Relaxed structures from a DFT study of O on an inner site of N in free-standing monolayer WSi2N4

They can include metastable forms and reference structures, such as a clean host or a free molecule. Learned potentials proposed many of the starting structures, and made any amorphous part.

A slab (N143OSi72W36, charge -1), relaxed in HSE06:
252
Lattice="17.3367 0 0 -8.6683 15.014 0 0 0 23" pbc="T T F"
N 1.447 0.833 7.522
N 4.334 0.834 7.535
N 7.223 0.835 7.536
N 10.113 0.835 7.536
N 13.002 0.834 7.535
N 15.889 0.833 7.522
N 0 3.339 7.522
N 2.89 3.337 7.532
N 5.778 3.337 7.536
N 8.668 3.337 7.535
N 11.558 3.337 7.536
N 14.446 3.337 7.532
N -1.445 5.839 7.534
N 1.445 5.839 7.535
N 4.334 5.838 7.536
N 7.223 5.839 7.535
N 10.113 5.839 7.535
N 13.002 5.838 7.536
N -2.89 8.341 7.535
N 0 8.341 7.535
N 2.89 8.341 7.536
N 5.779 8.341 7.535
N 8.668 8.341 7.535
N 11.557 8.341 7.535
N -4.335 10.844 7.536
N -1.445 10.843 7.535
N 1.445 10.843 7.535
N 4.335 10.844 7.536
N 7.224 10.844 7.536
N 10.112 10.844 7.536
N -5.779 13.346 7.535
N -2.89 13.346 7.535
N 0 13.346 7.535
N 2.89 13.346 7.535
N 5.779 13.346 7.535
N 8.668 13.345 7.532
Si 0 1.668 8.015
Si 2.889 1.668 8.032
Si 5.778 1.668 8.038
Si 8.668 1.668 8.036
Si 11.558 1.668 8.038
Si 14.448 1.668 8.032
Si -1.445 4.17 8.032
Si 1.444 4.17 8.032
Si 4.333 4.17 8.039
Si 7.223 4.171 8.036
Si 10.113 4.171 8.036
Si 13.003 4.17 8.038
Si -2.889 6.672 8.038
Si 0 6.672 8.037
Si 2.889 6.672 8.038
Si 5.778 6.673 8.036
Si 8.668 6.673 8.036
Si 11.558 6.673 8.036
Si -4.334 9.175 8.036
Si -1.445 9.175 8.036
Si 1.445 9.175 8.036
Si 4.334 9.175 8.036
Si 7.224 9.176 8.036
Si 10.113 9.176 8.036
Si -5.78 11.678 8.038
Si -2.89 11.678 8.036
Si 0 11.678 8.036
Si 2.89 11.678 8.036
Si 5.779 11.678 8.038
Si 8.668 11.679 8.039
Si -7.224 14.181 8.032
Si -4.335 14.18 8.038
Si -1.445 14.18 8.036
Si 1.445 14.18 8.036
Si 4.335 14.18 8.038
Si 7.224 14.181 8.032
N 0 1.668 9.739
N 2.885 1.673 9.762
N 5.775 1.669 9.767
N 8.668 1.668 9.766
N 11.561 1.669 9.767
N 14.451 1.673 9.762
N -1.447 4.164 9.762
N 1.446 4.164 9.762
N 4.331 4.169 9.768
N 7.222 4.171 9.766
N 10.114 4.171 9.766
N 13.005 4.169 9.768
N -2.888 6.669 9.767
N 0 6.67 9.766
N 2.888 6.669 9.767
N 5.778 6.672 9.766
N 8.668 6.673 9.766
N 11.558 6.672 9.766
N -4.334 9.175 9.765
N -1.445 9.174 9.766
N 1.445 9.174 9.766
N 4.334 9.175 9.766
N 7.224 9.176 9.766
N 10.112 9.176 9.766
N -5.781 11.68 9.767
N -2.89 11.678 9.766
N 0 11.678 9.766
N 2.89 11.678 9.766
N 5.781 11.68 9.767
N 8.668 11.681 9.768
N -7.23 14.181 9.763
N -4.337 14.182 9.766
N -1.446 14.18 9.766
N 1.445 14.18 9.766
N 4.337 14.182 9.766
N 7.23 14.181 9.763
W 0 0.01 10.994
W 2.882 0.004 11.011
W 5.776 0.001 11.009
W 8.668 0 11.008
W 11.561 0.001 11.009
W 14.455 0.004 11.011
W -1.437 2.498 10.994
W 1.436 2.498 10.994
W 4.327 2.501 11.013
W 7.222 2.503 11.008
W 10.115 2.503 11.008
W 13.01 2.501 11.013
W -2.885 4.999 11.013
W 0 4.996 11.011
W 2.885 4.999 11.013
W 5.776 5.003 11.01
W 8.668 5.004 11.008
W 11.56 5.003 11.01
W -4.334 7.505 11.008
W -1.444 7.504 11.008
W 1.444 7.504 11.008
W 4.333 7.506 11.008
W 7.223 7.507 11.008
W 10.113 7.507 11.008
W -5.78 10.011 11.008
W -2.89 10.009 11.008
W 0 10.008 11.008
W 2.89 10.009 11.008
W 5.78 10.011 11.008
W 8.668 10.012 11.01
W -7.226 12.519 11.013
W -4.337 12.514 11.009
W -1.446 12.512 11.008
W 1.445 12.512 11.008
W 4.337 12.514 11.009
W 7.226 12.519 11.013
O 0 1.669 12.167
N 5.778 1.67 12.248
N 8.668 1.669 12.249
N 11.558 1.67 12.248
N 7.223 4.17 12.25
N 10.113 4.17 12.25
N -2.89 6.672 12.248
N 0 6.67 12.248
N 2.89 6.672 12.248
N 5.778 6.673 12.25
N 11.558 6.673 12.25
N -4.335 9.175 12.249
N -1.445 9.174 12.249
N 1.445 9.174 12.249
N 4.335 9.175 12.249
N 7.224 9.176 12.25
N 10.113 9.176 12.25
N -5.78 11.677 12.248
N -2.891 11.678 12.249
N 0 11.678 12.25
N 2.89 11.678 12.249
N 5.78 11.677 12.248
N -4.337 14.182 12.248
N -1.446 14.181 12.249
N 1.445 14.181 12.249
N 4.337 14.182 12.248
N 2.866 1.668 12.256
N 14.47 1.668 12.256
N -1.433 4.151 12.256
N 1.432 4.151 12.256
N 4.331 4.169 12.253
N 13.006 4.169 12.253
N 8.668 6.673 12.25
N 8.668 11.682 12.253
N -7.235 14.2 12.256
N 7.235 14.2 12.256
Si 2.834 1.654 14.011
Si 5.767 1.667 13.983
Si 8.668 1.668 13.983
Si 11.569 1.667 13.983
Si 14.502 1.654 14.01
Si -1.405 4.13 14.01
Si 1.405 4.129 14.01
Si 4.317 4.161 13.99
Si 7.219 4.169 13.984
Si 10.117 4.169 13.984
Si 13.019 4.161 13.99
Si -2.883 6.664 13.983
Si 0 6.657 13.987
Si 2.883 6.664 13.983
Si 5.775 6.67 13.984
Si 8.668 6.673 13.984
Si 11.561 6.67 13.984
Si -4.334 9.175 13.983
Si -1.444 9.171 13.984
Si 1.444 9.171 13.984
Si 4.334 9.175 13.983
Si 7.224 9.18 13.984
Si 10.112 9.18 13.984
Si -5.784 11.688 13.983
Si -2.893 11.68 13.984
Si 0 11.678 13.983
Si 2.893 11.68 13.984
Si 5.783 11.688 13.983
Si 8.668 11.697 13.99
Si -7.239 14.235 14.01
Si -4.348 14.188 13.988
Si -1.449 14.182 13.984
Si 1.449 14.182 13.984
Si 4.348 14.188 13.988
Si 7.239 14.235 14.01
N 4.332 0.839 14.468
N 7.222 0.836 14.476
N 10.114 0.836 14.476
N 13.005 0.839 14.468
N 2.883 3.333 14.485
N 5.776 3.337 14.478
N 8.668 3.337 14.478
N 11.56 3.337 14.478
N 14.454 3.333 14.484
N -1.448 5.834 14.468
N 1.448 5.834 14.468
N 4.333 5.836 14.478
N 7.223 5.839 14.479
N 10.113 5.839 14.479
N 13.003 5.836 14.478
N -2.891 8.339 14.476
N 0 8.337 14.476
N 2.89 8.339 14.476
N 5.779 8.341 14.478
N 8.668 8.342 14.479
N 11.557 8.341 14.478
N -4.337 10.843 14.476
N -1.446 10.843 14.477
N 1.446 10.843 14.477
N 4.336 10.843 14.476
N 7.225 10.846 14.478
N 10.111 10.846 14.478
N -5.785 13.345 14.468
N -2.893 13.348 14.476
N 0 13.347 14.477
N 2.893 13.348 14.476
N 5.784 13.345 14.468
N 8.668 13.354 14.485
N 1.464 0.823 14.579
N 15.873 0.823 14.578
N 0 3.358 14.578
Si -0.001 1.669 15.478

A slab (N143OSi72W36, charge +1), relaxed in rev-vdW-DF2:
252
Lattice="17.4433 0 0 -8.7216 15.1063 0 0 0 23" pbc="T T F"
N 1.451 0.841 8.017
N 4.36 0.84 8.012
N 7.268 0.84 8.011
N 10.176 0.84 8.011
N 13.084 0.84 8.012
N 15.992 0.841 8.017
N 0 3.354 8.017
N 2.908 3.358 8.007
N 5.815 3.357 8.011
N 8.722 3.357 8.011
N 11.629 3.357 8.011
N 14.535 3.358 8.008
N -1.454 5.873 8.012
N 1.454 5.873 8.012
N 4.361 5.875 8.011
N 7.268 5.875 8.011
N 10.175 5.875 8.011
N 13.082 5.875 8.011
N -2.907 8.392 8.011
N 0 8.391 8.012
N 2.907 8.392 8.011
N 5.815 8.392 8.011
N 8.722 8.392 8.011
N 11.629 8.392 8.011
N -4.361 10.91 8.011
N -1.454 10.91 8.011
N 1.454 10.91 8.011
N 4.361 10.91 8.011
N 7.268 10.91 8.011
N 10.175 10.91 8.011
N -5.816 13.429 8.012
N -2.908 13.429 8.012
N 0 13.428 8.011
N 2.908 13.428 8.012
N 5.816 13.428 8.012
N 8.722 13.427 8.007
Si 0 1.679 8.51
Si 2.909 1.68 8.493
Si 5.816 1.68 8.501
Si 8.722 1.679 8.502
Si 11.627 1.68 8.501
Si 14.535 1.68 8.494
Si -1.456 4.196 8.493
Si 1.456 4.197 8.493
Si 4.364 4.198 8.5
Si 7.269 4.197 8.502
Si 10.174 4.197 8.502
Si 13.08 4.198 8.5
Si -2.909 6.715 8.501
Si 0 6.714 8.501
Si 2.909 6.715 8.501
Si 5.816 6.714 8.502
Si 8.722 6.714 8.502
Si 11.627 6.714 8.502
Si -4.361 9.231 8.502
Si -1.454 9.232 8.502
Si 1.454 9.232 8.502
Si 4.361 9.231 8.502
Si 7.268 9.23 8.502
Si 10.175 9.23 8.502
Si -5.815 11.747 8.501
Si -2.907 11.749 8.502
Si 0 11.749 8.502
Si 2.907 11.749 8.502
Si 5.815 11.747 8.501
Si 8.722 11.746 8.5
Si -7.269 14.265 8.493
Si -4.36 14.267 8.501
Si -1.453 14.267 8.502
Si 1.453 14.267 8.502
Si 4.361 14.267 8.501
Si 7.269 14.265 8.493
N 2.902 1.689 10.245
N 5.813 1.68 10.248
N 8.722 1.679 10.248
N 11.63 1.68 10.248
N 14.541 1.689 10.245
N -1.46 4.187 10.245
N 1.46 4.187 10.245
N 4.361 4.196 10.248
N 7.268 4.197 10.248
N 10.175 4.197 10.248
N 13.082 4.196 10.248
N -2.908 6.712 10.248
N 0 6.708 10.248
N 2.908 6.712 10.248
N 5.815 6.714 10.248
N 8.722 6.714 10.248
N 11.629 6.714 10.248
N -4.362 9.231 10.248
N -1.454 9.23 10.248
N 1.454 9.23 10.248
N 4.362 9.231 10.248
N 7.268 9.232 10.248
N 10.175 9.232 10.248
N -5.816 11.75 10.248
N -2.909 11.75 10.248
N 0 11.749 10.248
N 2.909 11.75 10.248
N 8.722 11.749 10.248
N 5.816 11.75 10.248
N -7.28 14.266 10.245
N -4.366 14.27 10.248
N -1.455 14.268 10.248
N 1.455 14.268 10.248
N 4.366 14.27 10.248
N 7.28 14.266 10.245
N 0 1.679 10.267
W 2.902 0.003 11.499
W 5.813 0.001 11.5
W 8.722 0.001 11.5
W 11.63 0.001 11.5
W 14.541 0.003 11.499
W 1.467 2.526 11.495
W 4.363 2.52 11.502
W 7.268 2.518 11.501
W 10.175 2.518 11.501
W 13.08 2.519 11.502
W 15.976 2.526 11.495
W 0 5.029 11.499
W 2.91 5.036 11.502
W 5.816 5.036 11.501
W 8.722 5.036 11.501
W 11.628 5.036 11.501
W 14.533 5.036 11.502
W -4.362 7.553 11.501
W -1.454 7.551 11.5
W 1.454 7.552 11.5
W 4.362 7.553 11.501
W 7.268 7.553 11.501
W 10.175 7.553 11.501
W -5.815 10.07 11.501
W -2.908 10.071 11.5
W 0 10.07 11.5
W 2.908 10.071 11.5
W 5.815 10.07 11.501
W 8.722 10.07 11.501
W -4.362 12.589 11.5
W -1.454 12.589 11.5
W 1.454 12.589 11.5
W 4.362 12.589 11.5
W 7.269 12.586 11.502
W 10.175 12.586 11.502
W 8.722 15.091 11.495
O 0 1.679 12.82
N 2.902 1.682 12.752
N 5.813 1.679 12.753
N 8.722 1.679 12.754
N 11.63 1.679 12.753
N 14.541 1.682 12.752
N -1.454 4.19 12.752
N 1.454 4.19 12.752
N 4.361 4.196 12.755
N 7.268 4.196 12.754
N 10.175 4.196 12.755
N 13.082 4.196 12.755
N -2.907 6.713 12.753
N 0 6.708 12.751
N 2.907 6.713 12.753
N 5.814 6.714 12.754
N 8.722 6.714 12.754
N 11.629 6.714 12.754
N -4.361 9.232 12.753
N -1.454 9.23 12.752
N 1.454 9.23 12.752
N 4.361 9.232 12.753
N 7.268 9.232 12.754
N 10.175 9.232 12.754
N 0 11.749 12.752
N 8.722 11.749 12.755
N -5.815 11.75 12.753
N -2.909 11.75 12.752
N 2.909 11.75 12.752
N 5.815 11.75 12.753
N -7.274 14.27 12.752
N -4.366 14.27 12.751
N -1.455 14.268 12.752
N 1.455 14.268 12.752
N 4.366 14.27 12.751
N 7.274 14.27 12.752
Si 2.919 1.684 14.497
Si 5.818 1.68 14.499
Si 8.722 1.679 14.499
Si 11.625 1.68 14.499
Si 14.524 1.685 14.498
Si -1.464 4.203 14.498
Si 1.464 4.203 14.498
Si 4.367 4.2 14.501
Si 7.27 4.197 14.5
Si 10.173 4.197 14.5
Si 13.076 4.2 14.501
Si -2.91 6.717 14.499
Si 0 6.716 14.496
Si 2.91 6.717 14.499
Si 5.816 6.715 14.5
Si 8.722 6.714 14.5
Si 11.627 6.715 14.5
Si -4.361 9.231 14.499
Si -1.454 9.232 14.497
Si 1.454 9.232 14.498
Si 4.361 9.231 14.499
Si 7.268 9.229 14.5
Si 10.175 9.229 14.5
Si -5.814 11.745 14.499
Si -2.907 11.749 14.497
Si 0 11.749 14.497
Si 2.907 11.749 14.498
Si 5.813 11.745 14.499
Si 8.722 11.742 14.501
Si -7.268 14.254 14.498
Si -4.359 14.266 14.496
Si -1.453 14.267 14.498
Si 1.453 14.267 14.498
Si 4.359 14.266 14.496
Si 7.267 14.254 14.497
Si 0 1.678 14.588
N 1.452 0.84 14.977
N 4.36 0.84 14.989
N 7.268 0.839 14.991
N 10.175 0.839 14.991
N 13.084 0.84 14.989
N 15.991 0.84 14.977
N 0 3.355 14.977
N 2.909 3.358 14.993
N 5.815 3.357 14.992
N 8.722 3.357 14.992
N 11.628 3.357 14.993
N 14.534 3.357 14.993
N -1.453 5.873 14.989
N 1.453 5.873 14.989
N 4.361 5.875 14.992
N 7.268 5.875 14.992
N 10.175 5.875 14.992
N 13.082 5.875 14.992
N -2.907 8.392 14.99
N 0 8.391 14.988
N 2.907 8.392 14.99
N 5.814 8.393 14.992
N 8.722 8.392 14.992
N 11.629 8.393 14.992
N -4.361 10.91 14.99
N -1.454 10.91 14.989
N 1.454 10.91 14.989
N 4.361 10.91 14.99
N 7.267 10.909 14.992
N 10.176 10.909 14.992
N -5.815 13.429 14.989
N -2.908 13.429 14.988
N 0 13.428 14.989
N 2.908 13.429 14.989
N 5.815 13.429 14.989
N 8.722 13.427 14.993

A slab (N143OSi72W36, net moment 1 μB), relaxed in rev-vdW-DF2:
252
Lattice="17.4433 0 0 -8.7216 15.1063 0 0 0 23" pbc="T T F"
N 1.456 0.838 7.691
N 4.362 0.839 7.704
N 7.268 0.84 7.707
N 10.175 0.84 7.707
N 13.081 0.839 7.704
N 15.987 0.838 7.692
N 0 3.36 7.691
N 2.909 3.358 7.7
N 5.815 3.358 7.707
N 8.722 3.358 7.708
N 11.629 3.357 7.708
N 14.535 3.358 7.701
N -1.454 5.876 7.704
N 1.454 5.876 7.704
N 4.361 5.875 7.707
N 7.268 5.875 7.708
N 10.175 5.875 7.708
N 13.082 5.874 7.707
N -2.908 8.392 7.707
N 0 8.393 7.705
N 2.908 8.392 7.707
N 5.815 8.392 7.708
N 8.722 8.392 7.708
N 11.628 8.392 7.708
N -4.361 10.91 7.707
N -1.454 10.91 7.706
N 1.454 10.91 7.706
N 4.361 10.91 7.707
N 7.268 10.91 7.707
N 10.175 10.91 7.707
N -5.814 13.427 7.704
N -2.907 13.428 7.705
N 0 13.428 7.706
N 2.907 13.428 7.705
N 5.814 13.427 7.704
N 8.722 13.426 7.701
Si 0 1.679 8.178
Si 2.908 1.679 8.195
Si 5.815 1.679 8.204
Si 8.722 1.679 8.204
Si 11.629 1.679 8.204
Si 14.536 1.679 8.195
Si -1.454 4.197 8.195
Si 1.454 4.197 8.194
Si 4.361 4.196 8.204
Si 7.268 4.197 8.205
Si 10.175 4.197 8.205
Si 13.082 4.196 8.205
Si -2.908 6.714 8.204
Si 0 6.714 8.202
Si 2.908 6.714 8.204
Si 5.815 6.714 8.205
Si 8.722 6.714 8.205
Si 11.628 6.714 8.205
Si -4.361 9.231 8.204
Si -1.454 9.232 8.203
Si 1.454 9.232 8.203
Si 4.361 9.231 8.204
Si 7.268 9.231 8.205
Si 10.175 9.231 8.205
Si -5.815 11.749 8.204
Si -2.907 11.749 8.203
Si 0 11.749 8.203
Si 2.907 11.749 8.203
Si 5.815 11.749 8.204
Si 8.722 11.749 8.204
Si -7.268 14.267 8.195
Si -4.36 14.267 8.202
Si -1.454 14.267 8.203
Si 1.454 14.267 8.203
Si 4.361 14.267 8.202
Si 7.268 14.267 8.195
N 0 1.679 9.918
N 2.903 1.683 9.94
N 5.811 1.68 9.947
N 8.722 1.679 9.948
N 11.632 1.68 9.948
N 14.54 1.683 9.94
N -1.456 4.19 9.94
N 1.456 4.19 9.94
N 4.359 4.195 9.948
N 7.267 4.197 9.949
N 10.176 4.197 9.949
N 13.085 4.195 9.949
N -2.907 6.71 9.947
N 0 6.711 9.945
N 2.907 6.71 9.947
N 5.814 6.713 9.949
N 8.722 6.714 9.949
N 11.629 6.713 9.949
N -4.361 9.231 9.947
N -1.454 9.231 9.946
N 1.454 9.231 9.946
N 4.362 9.231 9.947
N 7.269 9.232 9.949
N 10.174 9.232 9.949
N -2.908 11.75 9.946
N 0 11.749 9.946
N 2.908 11.75 9.946
N -5.817 11.752 9.947
N 5.817 11.752 9.947
N 8.722 11.752 9.948
N -7.274 14.268 9.94
N -4.363 14.269 9.945
N -1.454 14.268 9.946
N 1.454 14.268 9.946
N 4.363 14.269 9.945
N 7.274 14.268 9.94
W 0 0.01 11.18
W 2.902 0.003 11.195
W 5.812 0.001 11.198
W 8.722 0 11.199
W 11.631 0.001 11.198
W 14.542 0.003 11.196
W -1.446 2.513 11.18
W 1.445 2.513 11.18
W 4.355 2.517 11.202
W 7.267 2.518 11.2
W 10.177 2.518 11.2
W 13.088 2.517 11.202
W -2.904 5.031 11.202
W 0 5.029 11.195
W 2.904 5.031 11.202
W 5.812 5.034 11.202
W 8.722 5.035 11.202
W 11.631 5.034 11.202
W -4.36 7.552 11.2
W -1.453 7.551 11.198
W 1.453 7.551 11.198
W 4.36 7.552 11.2
W 7.268 7.553 11.202
W 10.175 7.553 11.202
W -5.815 10.072 11.2
W -2.907 10.071 11.199
W 0 10.07 11.199
W 2.908 10.071 11.199
W 5.815 10.072 11.2
W 8.722 10.073 11.202
W -7.27 12.594 11.202
W -4.363 12.59 11.198
W -1.454 12.589 11.199
W 1.454 12.589 11.199
W 4.363 12.59 11.198
W 7.27 12.594 11.202
O 0 1.679 12.385
N 0 6.709 12.448
N -4.365 14.27 12.448
N 4.365 14.269 12.448
N 2.882 1.676 12.452
N 5.812 1.679 12.451
N 8.722 1.679 12.452
N 11.631 1.679 12.451
N 14.561 1.676 12.453
N -1.439 4.176 12.452
N 1.439 4.176 12.452
N 4.356 4.193 12.455
N 7.267 4.195 12.454
N 10.176 4.195 12.454
N 13.088 4.193 12.456
N -2.906 6.712 12.45
N 2.906 6.712 12.451
N 5.813 6.713 12.454
N 8.722 6.714 12.454
N 11.63 6.713 12.454
N -4.361 9.232 12.452
N -1.454 9.23 12.451
N 1.454 9.23 12.451
N 4.361 9.232 12.452
N 7.268 9.233 12.454
N 10.175 9.233 12.454
N 0 11.749 12.451
N -5.816 11.751 12.45
N -2.908 11.75 12.451
N 2.908 11.75 12.451
N 5.816 11.751 12.451
N 8.722 11.755 12.455
N -7.278 14.29 12.452
N -1.455 14.268 12.451
N 1.455 14.268 12.451
N 7.279 14.29 12.452
Si 2.882 1.678 14.198
Si 5.809 1.678 14.195
Si 8.722 1.678 14.196
Si 11.634 1.678 14.195
Si 14.56 1.677 14.199
Si -1.441 4.175 14.198
Si 1.44 4.175 14.198
Si 4.355 4.193 14.2
Si 7.266 4.195 14.198
Si 10.177 4.195 14.198
Si 13.088 4.193 14.201
Si -2.905 6.709 14.194
Si 0 6.706 14.193
Si 2.904 6.709 14.194
Si 5.813 6.713 14.198
Si 8.722 6.714 14.198
Si 11.63 6.713 14.198
Si -4.361 9.232 14.196
Si -1.453 9.229 14.195
Si 1.453 9.229 14.195
Si 4.361 9.232 14.196
Si 7.268 9.233 14.198
Si 10.175 9.233 14.198
Si 0 11.749 14.195
Si -5.817 11.754 14.194
Si -2.909 11.751 14.195
Si 2.909 11.751 14.195
Si 5.817 11.754 14.194
Si 8.722 11.756 14.2
Si -7.279 14.289 14.198
Si -4.367 14.271 14.193
Si -1.456 14.268 14.195
Si 1.456 14.268 14.195
Si 4.367 14.271 14.194
Si 7.279 14.289 14.198
N 4.354 0.844 14.682
N 7.266 0.84 14.691
N 10.177 0.84 14.692
N 13.089 0.843 14.682
N 2.901 3.353 14.697
N 5.812 3.356 14.694
N 8.722 3.357 14.694
N 11.631 3.356 14.694
N 14.542 3.353 14.698
N -1.454 5.866 14.682
N 1.454 5.866 14.681
N 4.359 5.873 14.694
N 7.267 5.874 14.694
N 10.176 5.874 14.695
N 13.084 5.873 14.693
N -2.907 8.39 14.691
N 0 8.388 14.689
N 2.907 8.39 14.691
N 5.814 8.392 14.693
N 8.722 8.393 14.694
N 11.629 8.392 14.693
N -4.363 10.911 14.691
N -1.454 10.91 14.69
N 1.454 10.91 14.691
N 4.363 10.911 14.691
N 7.269 10.913 14.693
N 10.174 10.912 14.693
N -5.822 13.432 14.681
N -2.911 13.43 14.689
N 0 13.429 14.691
N 2.911 13.43 14.69
N 5.821 13.432 14.682
N 8.722 13.436 14.698
N 1.465 0.833 14.758
N 15.977 0.833 14.76
N 0 3.369 14.758
Si -0.001 1.678 15.309

A slab (N143OSi72W36, charge -1), relaxed in rev-vdW-DF2:
252
Lattice="17.4433 0 0 -8.7216 15.1063 0 0 0 23" pbc="T T F"
N 1.456 0.838 7.495
N 4.361 0.839 7.507
N 7.268 0.84 7.507
N 10.176 0.84 7.507
N 13.082 0.839 7.507
N 15.987 0.838 7.495
N 0 3.36 7.495
N 2.908 3.357 7.504
N 5.814 3.357 7.508
N 8.722 3.357 7.507
N 11.629 3.357 7.508
N 14.536 3.357 7.504
N -1.454 5.875 7.507
N 1.454 5.875 7.507
N 4.361 5.874 7.508
N 7.268 5.875 7.507
N 10.175 5.875 7.507
N 13.082 5.874 7.508
N -2.907 8.392 7.507
N 0 8.392 7.507
N 2.907 8.392 7.507
N 5.815 8.392 7.507
N 8.722 8.392 7.507
N 11.629 8.392 7.507
N -4.361 10.91 7.507
N -1.454 10.91 7.507
N 1.454 10.91 7.507
N 4.361 10.91 7.507
N 7.268 10.91 7.508
N 10.175 10.91 7.508
N -5.814 13.428 7.507
N -2.908 13.428 7.507
N 0 13.428 7.507
N 2.908 13.428 7.507
N 5.814 13.428 7.507
N 8.722 13.427 7.504
Si 0 1.679 7.992
Si 2.906 1.679 8.008
Si 5.814 1.679 8.013
Si 8.722 1.679 8.012
Si 11.63 1.679 8.013
Si 14.537 1.679 8.008
Si -1.453 4.195 8.008
Si 1.453 4.195 8.008
Si 4.36 4.196 8.014
Si 7.268 4.196 8.012
Si 10.176 4.196 8.012
Si 13.083 4.196 8.014
Si -2.907 6.713 8.013
Si 0 6.713 8.013
Si 2.907 6.713 8.013
Si 5.814 6.714 8.012
Si 8.722 6.714 8.012
Si 11.629 6.713 8.012
Si -4.361 9.232 8.012
Si -1.454 9.231 8.012
Si 1.454 9.231 8.012
Si 4.361 9.232 8.012
Si 7.268 9.232 8.012
Si 10.175 9.232 8.012
Si -5.815 11.75 8.013
Si -2.908 11.75 8.012
Si 0 11.749 8.012
Si 2.908 11.75 8.012
Si 5.815 11.75 8.013
Si 8.722 11.75 8.014
Si -7.269 14.268 8.008
Si -4.362 14.267 8.013
Si -1.454 14.267 8.012
Si 1.454 14.267 8.012
Si 4.362 14.267 8.013
Si 7.269 14.268 8.008
N 0 1.679 9.727
N 2.902 1.683 9.749
N 14.541 1.683 9.749
N -1.455 4.19 9.749
N 1.455 4.19 9.749
N -7.275 14.269 9.749
N 7.275 14.269 9.749
N 5.811 1.679 9.753
N 8.722 1.679 9.752
N 11.632 1.679 9.753
N 4.358 4.195 9.754
N 7.267 4.197 9.752
N 10.176 4.197 9.752
N 13.085 4.195 9.754
N -2.906 6.711 9.753
N 0 6.711 9.752
N 2.906 6.711 9.753
N 5.814 6.713 9.752
N 8.722 6.714 9.752
N 11.629 6.713 9.752
N -4.361 9.232 9.752
N -1.453 9.231 9.752
N 1.453 9.231 9.752
N 4.361 9.232 9.752
N 7.269 9.233 9.752
N 10.174 9.233 9.752
N -2.908 11.75 9.752
N 0 11.749 9.752
N 2.908 11.75 9.752
N -5.817 11.752 9.753
N 5.817 11.752 9.753
N 8.722 11.752 9.754
N -4.363 14.269 9.752
N -1.454 14.267 9.752
N 1.454 14.267 9.752
N 4.364 14.269 9.752
W 0 0.01 10.992
W 2.9 0.004 11.007
W 5.812 0.001 11.005
W 8.722 0 11.005
W 11.632 0.001 11.005
W 14.543 0.004 11.007
W -1.445 2.513 10.992
W 1.445 2.513 10.992
W 4.354 2.517 11.009
W 7.266 2.518 11.004
W 10.177 2.518 11.004
W 13.09 2.517 11.009
W -2.903 5.03 11.009
W 0 5.027 11.007
W 2.903 5.03 11.009
W 5.812 5.034 11.007
W 8.722 5.035 11.005
W 11.632 5.034 11.007
W -4.36 7.552 11.004
W -1.453 7.55 11.005
W 1.453 7.55 11.005
W 4.36 7.552 11.004
W 7.268 7.553 11.005
W 10.176 7.553 11.005
W -5.815 10.072 11.004
W -2.907 10.071 11.005
W 0 10.07 11.005
W 2.907 10.071 11.005
W 5.815 10.072 11.004
W 8.722 10.074 11.007
W -7.271 12.595 11.009
W -4.363 12.591 11.005
W -1.454 12.589 11.005
W 1.454 12.589 11.005
W 4.363 12.591 11.005
W 7.271 12.595 11.009
O 0 1.679 12.187
N 2.885 1.677 12.263
N 5.814 1.68 12.256
N 8.722 1.679 12.256
N 11.63 1.68 12.256
N 14.558 1.677 12.263
N -1.442 4.178 12.263
N 1.442 4.178 12.263
N 4.357 4.194 12.261
N 7.267 4.196 12.258
N 10.176 4.196 12.258
N 13.087 4.194 12.261
N -2.908 6.713 12.256
N 0 6.711 12.256
N 2.908 6.713 12.256
N 5.814 6.714 12.258
N 8.722 6.714 12.258
N 11.629 6.714 12.258
N -4.361 9.231 12.256
N -1.454 9.231 12.257
N 1.454 9.231 12.257
N 4.361 9.231 12.256
N 7.268 9.232 12.258
N 10.175 9.232 12.258
N -5.816 11.749 12.256
N -2.908 11.75 12.257
N 0 11.749 12.257
N 2.908 11.75 12.257
N 5.816 11.749 12.256
N 8.722 11.754 12.261
N -7.278 14.287 12.263
N -4.364 14.269 12.256
N -1.455 14.268 12.257
N 1.454 14.268 12.257
N 4.364 14.269 12.256
N 7.278 14.287 12.263
Si 2.851 1.664 14.025
Si 5.803 1.677 14.001
Si 8.722 1.678 14.001
Si 11.64 1.677 14.001
Si 14.593 1.664 14.026
Si -1.412 4.155 14.025
Si 1.412 4.155 14.025
Si 4.343 4.186 14.008
Si 7.263 4.194 14.002
Si 10.18 4.194 14.002
Si 13.1 4.186 14.008
Si -2.9 6.705 14.001
Si 0 6.698 14.005
Si 2.9 6.705 14.001
Si 5.81 6.711 14.002
Si 8.722 6.714 14.002
Si 11.633 6.711 14.002
Si -4.36 9.232 14.001
Si -1.453 9.227 14.002
Si 1.453 9.227 14.002
Si 4.36 9.232 14.001
Si 7.268 9.237 14.002
Si 10.175 9.237 14.002
Si 0 11.749 14.001
Si -5.819 11.76 14.001
Si -2.911 11.752 14.002
Si 2.911 11.752 14.002
Si 5.819 11.76 14.001
Si 8.722 11.77 14.008
Si -7.284 14.324 14.025
Si -4.375 14.275 14.005
Si -1.458 14.269 14.002
Si 1.458 14.269 14.002
Si 4.374 14.275 14.005
Si 7.284 14.323 14.025
N 4.358 0.845 14.489
N 7.267 0.841 14.498
N 10.177 0.841 14.498
N 13.085 0.845 14.489
N 2.899 3.352 14.505
N 5.811 3.357 14.499
N 8.722 3.358 14.5
N 11.632 3.357 14.499
N 14.544 3.352 14.506
N -1.457 5.869 14.489
N 1.457 5.869 14.489
N 4.36 5.872 14.499
N 7.268 5.874 14.5
N 10.176 5.874 14.5
N 13.084 5.872 14.499
N -2.908 8.39 14.498
N 0 8.388 14.498
N 2.908 8.39 14.498
N 5.815 8.392 14.5
N 8.722 8.393 14.5
N 11.628 8.392 14.5
N -4.363 10.91 14.498
N -1.455 10.91 14.499
N 1.455 10.91 14.499
N 4.363 10.91 14.498
N 7.27 10.913 14.499
N 10.173 10.913 14.499
N -5.821 13.428 14.489
N -2.911 13.43 14.498
N 0 13.429 14.499
N 2.911 13.43 14.498
N 5.821 13.428 14.489
N 8.722 13.437 14.505
N 1.47 0.83 14.593
N 15.973 0.83 14.593
N 0 3.376 14.593
Si 0 1.678 15.505
